Relaxed crystal structures

ZnSeF6 (R-3), relaxed in r2SCAN+rVV10:
{"group": "R-3", "cell": {"a": 5.381, "c": 26.437}, "sites": [["Zn", "6c", 0, 0, 0.1663], ["Se", "6c", 0, 0, 0.4132], ["F", "18f", 0.0014, 0.37, 0.4587], ["F", "18f", 0.0083, 0.2687, 0.6225]]}

ZnSeF6 (P-1), relaxed in r2SCAN+rVV10:
{"group": "P-1", "cell": {"a": 5.546, "b": 5.565, "c": 7.312, "alpha": 86.33, "beta": 91.14, "gamma": 82.27}, "sites": [["Zn", "1a", 0, 0, 0], ["Zn", "1e", 0.5, 0.5, 0], ["Se", "2i", 0.2939, 0.2044, 0.3115], ["F", "2i", 0.211, 0.286, 1.0282], ["F", "2i", 0.7058, 0.2002, 0.0478], ["F", "2i", 0.0895, 0.9639, 0.2888], ["F", "2i", 0.4422, 0.4903, 0.2887], ["F", "2i", 0.0316, 0.3961, 0.3282], ["F", "2i", 0.3151, 0.1743, 0.5511]]}

ZnSeF6 (Pnma), relaxed in r2SCAN+rVV10:
{"group": "Pnma", "cell": {"a": 11.196, "b": 7.218, "c": 5.368}, "sites": [["Zn", "4a", 0, 0, 0], ["Se", "4c", 0.2314, 0.25, 0.6642], ["F", "4c", -0.0028, 0.25, 0.121], ["F", "4c", 0.236, 0.25, -0.0193], ["F", "8d", 0.1132, 0.0709, 0.7007], ["F", "8d", 0.348, 0.062, 0.7041]]}

ZnSeF6 (R-3), relaxed in r2SCAN+rVV10:
{"group": "R-3", "cell": {"a": 4.977, "c": 13.843}, "sites": [["Zn", "3a", 0, 0, 0], ["Se", "3b", 0, 0, 0.5], ["F", "18f", 0.0076, 0.3581, 0.2483]]}

ZnSeF6 (P63mc), relaxed in r2SCAN+rVV10:
{"group": "P6_3mc", "cell": {"a": 6.502, "c": 5.65}, "sites": [["Zn", "2a", 0, 0, 0], ["Se", "2b", "1/3", "2/3", 0.1427], ["F", "6c", 0.1325, 0.8675, 0.2497], ["F", "6c", 0.4571, 0.5429, 0.9691]]}

ZnSeF6 (P-1), relaxed in r2SCAN+rVV10:
{"group": "P-1", "cell": {"a": 5.185, "b": 5.199, "c": 38.348, "alpha": 93.64, "beta": 87.2, "gamma": 120.03}, "sites": [["Zn", "2i", 0.3334, 0.6668, 0.0001], ["Zn", "2i", -0.0095, 0.0217, 0.0564], ["Zn", "2i", 0.3143, 0.7101, 0.1133], ["Zn", "2i", 0.6473, 0.3765, 0.113], ["F", "2i", 0.6618, 0.0109, 0.0277], ["F", "2i", -0.005, 0.6769, 0.0277], ["F", "2i", 0.3291, 0.3443, 0.0277], ["F", "2i", 0.3106, 0.032, 0.0861], ["F", "2i", -0.0141, 0.3587, 0.0861], ["F", "2i", 0.66, 0.708, 0.0861], ["F", "2i", 0.6015, 0.0562, 0.1434], ["F", "2i", -0.0254, 0.6794, 0.1434], ["F", "2i", 0.3508, 0.4292, 0.1432], ["Se", "2i", -0.0314, 0.0661, 0.1766], ["F", "2i", 0.2306, 0.0633, 0.2017], ["F", "2i", -0.0271, 0.3525, 0.2015], ["F", "2i", 0.6821, 0.8052, 0.2008], ["Se", "2i", 0.7267, 0.6292, 0.2951], ["F", "2i", 0.6279, 0.4398, 0.2545], ["F", "2i", 0.3766, 0.5822, 0.2991], ["F", "2i", 0.8671, 0.9644, 0.276], ["F", "2i", 0.4636, 0.1675, 0.3188], ["Se", "2i", 0.5049, 1.0548, 0.3651], ["F", "2i", 0.5917, 1.0121, 0.407], ["F", "2i", 0.7793, 0.846, 0.3406], ["F", "2i", 0.3529, 0.2653, 0.3815], ["F", "2i", 0.8535, 0.3574, 0.3622], ["Se", "2i", 0.1939, 0.355, 0.4715], ["F", "2i", 0.5464, 0.5116, 0.4496], ["F", "2i", 0.0892, 0.5163, 0.4426], ["F", "2i", 0.8019, 1.1772, 0.4887], ["F", "2i", 0.0879, 1.033, 0.4478]]}

ZnSeF6 (P-1), relaxed in r2SCAN+rVV10:
{"group": "P-1", "cell": {"a": 4.891, "b": 4.884, "c": 10.079, "alpha": 82.55, "beta": 84.47, "gamma": 78.01}, "sites": [["Zn", "1a", 0, 0, 0], ["Zn", "1e", 0.5, 0.5, 0], ["Se", "2i", 0.472, 0.1338, 0.7289], ["F", "2i", 0.2273, 0.2781, 0.988], ["F", "2i", 0.2524, 0.747, 0.1402], ["F", "2i", 0.257, 0.1408, 0.2873], ["F", "2i", 0.2937, 0.0373, 0.6086], ["F", "2i", 0.2986, 0.8084, 0.8594], ["F", "2i", 0.3708, 0.6534, 0.3913]]}

ZnSeF6 (P-31c), relaxed in r2SCAN+rVV10:
{"group": "P-31c", "cell": {"a": 5.381, "c": 17.633}, "sites": [["Zn", "2a", 0, 0, 0.25], ["Zn", "2d", "2/3", "1/3", 0.25], ["Se", "4f", "1/3", "2/3", 0.1199], ["F", "12i", 0.3337, 0.0362, 0.1881], ["F", "12i", 0.326, 0.3985, 0.0664]]}
